Y3SiGeF (P-4m2)

This crystal was built from La3Si2F (P-4m2; itself a randomly generated crystal) by replacing La by Y, then making a 2 + 2 superlattice of Si and Ge (001) planes (on the ordered crystal's own axes).

VASP relaxed the cell in PBEsol, with PBE PAW potentials (F, Si, Ge_d, Y_sv), a 520 eV cutoff, Gaussian smearing of 0.1 eV. A copy was also relaxed with the machine-learned potential PET-MAD-S 1.6.

Computing times, on virtual CPUs of a shared server
Method | k-points | One run
PBEsol (VASP) | 8×8×2 | 3.7 min on 4 CPUs
PET-MAD-S 1.6 | n/a | under 1 s on 1 CPU
One run is the wall time to compute the 12-atom cell from scratch, at fixed geometry with those k-points, plus any analysis of its bands, orbitals and charges, which differs between methods.

A machine-learned potential finds that this structure, once disturbed, distorts and gains at least 203 meV per atom. The density of states is a broadened average over interpolated bands, and can be 20% or more from the value at the Fermi level itself. The k-mesh alone can make changes of about 3% in the density of states, so its trend here is hardly resolved.

Property | Method and value
Formation energy (eV/atom) | PBEsol gives −1.220, PET-MAD-S 1.6 gives −1.321
Volume per atom (Å³) | PBEsol gives 22.88, PET-MAD-S 1.6 gives 23.74
Bulk modulus (GPa) | PET-MAD-S 1.6 gives 69
Density of states within 0.4 eV of E_F (states/eV per atom) | PBEsol gives 0.67

It has no band gap in PBEsol, and the states at the Fermi level are mainly Y d.

At 0 K, PET-MAD-S 1.6 finds no imaginary vibration in a supercell of 48 atoms.

The crystal is tetragonal, P-4m2 (No. 115), with a = 3.924 Å, c = 17.835 Å. Its sites are F 2e (0, 0, 0.2510); Ge 2g (1/2, 0, 0.1170); Si 2g (0, 1/2, 0.3831); Y 2g (0, 1/2, 0.1822), 2g (1/2, 0, 0.3228), 1a (0, 0, 0), 1d (0, 0, 1/2).